Relaxed structures: Cmcm Nb2B3(010) on I-42d SiO2(110)

5 cells of Nb2B3(010) on 2 of SiO2(110), with [10-2] along [1-10]; the film is strained by +1.4% and −3.5% in the plane and +0.7% along its normal. The learned potential PET-MAD placed the film on the substrate, for up to three pairs of terminations. DFT then relaxed up to 6 Å on each side of the interface, with the rest of the substrate held and the rest of the film rigid, and the same atoms of each slab alone.

The interface (60 B, 40 Nb, 44 O and 22 Si atoms), relaxed in r2SCAN+rVV10:
166
Lattice="4.7502 5.0174 0 -5.2997 5.0174 0 0 0 51.2" pbc="T T F"
O 0.726 2.079 6.77
O 0.452 7.096 6.77
Si 1.906 2.477 7.626
Si 1.631 7.495 7.626
O -2.53 3.944 7.905
O 2.495 3.944 7.905
O -2.566 6.505 8.592
O 2.459 6.505 8.592
Si -2.771 4.988 9.115
Si 2.254 4.988 9.115
O -4.275 4.742 9.647
O 0.75 4.742 9.647
O -1.76 4.736 10.343
O 3.265 4.736 10.343
Si -5.288 5.017 10.869
Si -0.263 5.017 10.869
O 0.188 1.528 11.357
O -0.087 6.546 11.357
O 0.05 4.034 12.108
O -0.225 9.051 12.108
Si -0.137 2.509 12.599
Si -0.412 7.526 12.599
O -1.65 2.238 13.09
O -1.925 7.256 13.09
O 0.863 2.238 13.835
O 0.588 7.256 13.835
Si -2.65 2.509 14.326
Si 2.375 2.509 14.326
O -2.462 4.034 14.817
O 2.563 4.034 14.817
O -2.6 6.543 15.562
O 2.425 6.543 15.562
Si -2.787 5.017 16.053
Si 2.238 5.017 16.053
O -4.3 4.747 16.544
O 0.725 4.747 16.544
O -1.787 4.747 17.29
O 3.238 4.747 17.29
Si 0 0 17.781
Si -0.275 5.017 17.781
O 0.188 1.525 18.272
O -0.087 6.543 18.272
O 0.05 4.034 19.017
O -0.225 9.051 19.017
Si -0.137 2.509 19.508
Si -0.412 7.526 19.508
O -1.628 2.161 20.022
O -1.947 7.357 19.97
O 0.553 7.082 20.713
O 0.888 2.367 20.767
Si 2.043 7.457 21.191
Si 2.418 2.581 21.261
O -2.733 4.029 21.46
O 2.77 4.029 21.918
O -2.523 6.501 22.388
O 2.369 6.566 22.503
Si -2.895 4.98 22.748
Si 2.318 5.056 23.089
O -4.407 4.956 23.327
O 0.844 4.552 23.508
O -1.83 4.384 23.807
O 3.287 5.09 24.449
Si -0.422 4.775 24.512
Si 0.234 0.317 24.792
O -0.431 6.389 24.891
O 0.424 1.955 25.102
Nb -0.827 2.863 26.675
Nb 2.937 4.857 26.789
Nb -0.163 5.891 26.803
Nb -3.335 6.822 26.763
Nb 0.619 8.877 26.773
B 1.847 6.865 27.513
B -1.329 7.86 27.55
B 1.003 3.865 27.603
B -2.126 4.846 27.562
B 0.097 0.811 27.653
B -2.506 3.336 28.434
B 0.538 2.344 28.484
B 1.409 5.355 28.479
B -1.694 6.343 28.467
B -0.861 9.341 28.479
Nb 2.491 3.319 29.396
Nb -0.575 4.338 29.388
Nb -3.632 5.335 29.398
Nb 3.337 6.354 29.395
Nb 0.28 7.345 29.389
B 0.545 2.335 30.315
B -2.522 3.333 30.302
B 1.391 5.348 30.315
B -1.683 6.342 30.313
B -0.847 9.35 30.31
B 0.125 0.827 31.215
B 0.963 3.842 31.216
B -2.101 4.836 31.217
B 1.807 6.852 31.214
B -1.262 7.845 31.215
Nb -0.989 2.833 32.117
Nb 2.921 4.841 32.117
Nb -0.149 5.844 32.117
Nb -3.219 6.847 32.117
Nb 0.691 8.854 32.117
B 0.126 0.827 33.029
B 0.966 3.837 33.029
B -2.104 4.84 33.029
B 1.806 6.848 33.029
B -1.264 7.851 33.029
B 0.546 2.332 33.994
B -2.524 3.336 33.994
B 1.386 5.343 33.994
B -1.684 6.346 33.994
B -0.844 9.356 33.994
Nb 2.501 3.334 34.736
Nb -0.569 4.338 34.736
Nb -3.639 5.341 34.736
Nb 3.341 6.345 34.736
Nb 0.271 7.348 34.736
Nb 0.547 2.331 36.594
Nb -2.523 3.335 36.594
Nb 1.387 5.342 36.594
Nb -1.683 6.345 36.594
Nb -0.843 9.356 36.594
B 2.502 3.335 37.337
B -0.568 4.339 37.337
B -3.638 5.342 37.337
B 3.342 6.346 37.337
B 0.272 7.349 37.337
B -0.988 2.834 38.301
B 2.922 4.841 38.301
B -0.148 5.844 38.301
B -3.218 6.848 38.301
B 0.692 8.855 38.301
Nb 0.126 0.827 39.213
Nb 0.966 3.837 39.213
Nb -2.104 4.841 39.213
Nb 1.806 6.848 39.213
Nb -1.264 7.851 39.213
B -0.99 2.833 40.098
B 2.92 4.84 40.098
B -0.15 5.844 40.098
B -3.22 6.847 40.098
B 0.69 8.854 40.098
B 2.499 3.335 40.997
B -0.571 4.339 40.997
B -3.641 5.342 40.997
B 3.339 6.346 40.997
B 0.27 7.349 40.997
Nb 0.545 2.332 41.886
Nb -2.525 3.336 41.886
Nb 1.385 5.343 41.886
Nb -1.685 6.346 41.886
Nb -0.845 9.357 41.886
B 2.499 3.336 42.806
B -0.571 4.34 42.806
B -3.64 5.343 42.806
B 3.339 6.347 42.806
B 0.27 7.35 42.806
B -0.993 2.836 43.747
B 2.917 4.843 43.747
B -0.153 5.846 43.747
B -3.223 6.85 43.747
B 0.687 8.857 43.747
Nb 0.124 0.828 44.464
Nb 0.964 3.838 44.464
Nb -2.106 4.842 44.464
Nb 1.804 6.849 44.464
Nb -1.265 7.852 44.464

The strained slab of Cmcm Nb2B3(010) alone (60 B and 40 Nb atoms), relaxed in r2SCAN+rVV10:
100
Lattice="4.7502 5.0174 0 -5.2997 5.0174 0 0 0 30.72" pbc="T T F"
Nb -0.955 2.834 6.52
Nb -4.025 3.838 6.519
Nb 2.955 4.841 6.52
Nb -0.115 5.845 6.52
Nb -3.185 6.848 6.52
B 0.16 0.827 7.245
B 1 3.838 7.245
B -2.07 4.841 7.245
B 1.84 6.848 7.245
B -1.23 7.852 7.245
B 0.58 2.333 8.144
B -2.49 3.336 8.144
B 1.42 5.343 8.144
B -1.65 6.346 8.144
B -0.81 9.357 8.144
Nb -1.375 1.329 9.092
Nb 2.535 3.336 9.092
Nb -0.535 4.34 9.092
Nb -3.605 5.343 9.092
Nb 0.305 7.35 9.092
B 0.58 2.333 10.005
B -2.49 3.336 10.005
B 1.42 5.343 10.005
B -1.65 6.347 10.005
B -0.81 9.357 10.005
B 0.16 0.827 10.906
B 1 3.838 10.906
B -2.07 4.841 10.906
B 1.84 6.848 10.906
B -1.23 7.852 10.906
Nb -0.955 2.834 11.812
Nb -4.025 3.838 11.812
Nb 2.955 4.841 11.812
Nb -0.115 5.845 11.812
Nb -3.185 6.848 11.812
B 0.16 0.828 12.725
B 1 3.838 12.725
B -2.07 4.841 12.725
B 1.84 6.848 12.725
B -1.23 7.852 12.725
B 0.58 2.333 13.69
B -2.49 3.336 13.69
B 1.42 5.343 13.69
B -1.65 6.347 13.69
B -0.81 9.357 13.69
Nb -1.376 1.328 14.432
Nb 2.534 3.335 14.432
Nb -0.535 4.339 14.432
Nb -3.605 5.342 14.432
Nb 0.305 7.349 14.432
Nb 0.581 2.332 16.29
Nb -2.489 3.336 16.29
Nb 1.421 5.343 16.29
Nb -1.649 6.346 16.29
Nb -0.809 9.357 16.29
B -1.375 1.329 17.032
B 2.535 3.336 17.032
B -0.535 4.34 17.032
B -3.604 5.343 17.032
B 0.306 7.35 17.032
B -0.954 2.835 17.997
B -4.024 3.838 17.997
B 2.956 4.842 17.997
B -0.114 5.845 17.997
B -3.184 6.849 17.997
Nb 0.16 0.828 18.909
Nb 1 3.838 18.909
Nb -2.07 4.842 18.909
Nb 1.84 6.849 18.909
Nb -1.23 7.852 18.909
B -0.956 2.834 19.794
B -4.026 3.838 19.794
B 2.954 4.841 19.794
B -0.116 5.845 19.794
B -3.186 6.848 19.794
B -1.377 1.329 20.693
B 2.533 3.336 20.693
B -0.537 4.34 20.693
B -3.607 5.343 20.693
B 0.303 7.35 20.693
Nb 0.579 2.333 21.581
Nb -2.491 3.336 21.581
Nb 1.419 5.343 21.581
Nb -1.651 6.347 21.581
Nb -0.811 9.357 21.581
B -1.377 1.33 22.501
B 2.533 3.337 22.501
B -0.537 4.34 22.501
B -3.607 5.344 22.501
B 0.303 7.351 22.501
B -0.959 2.837 23.443
B -4.029 3.84 23.443
B 2.951 4.843 23.443
B -0.119 5.847 23.443
B -3.189 6.85 23.443
Nb 0.158 0.829 24.16
Nb 0.998 3.839 24.16
Nb -2.072 4.843 24.16
Nb 1.838 6.85 24.16
Nb -1.232 7.853 24.16
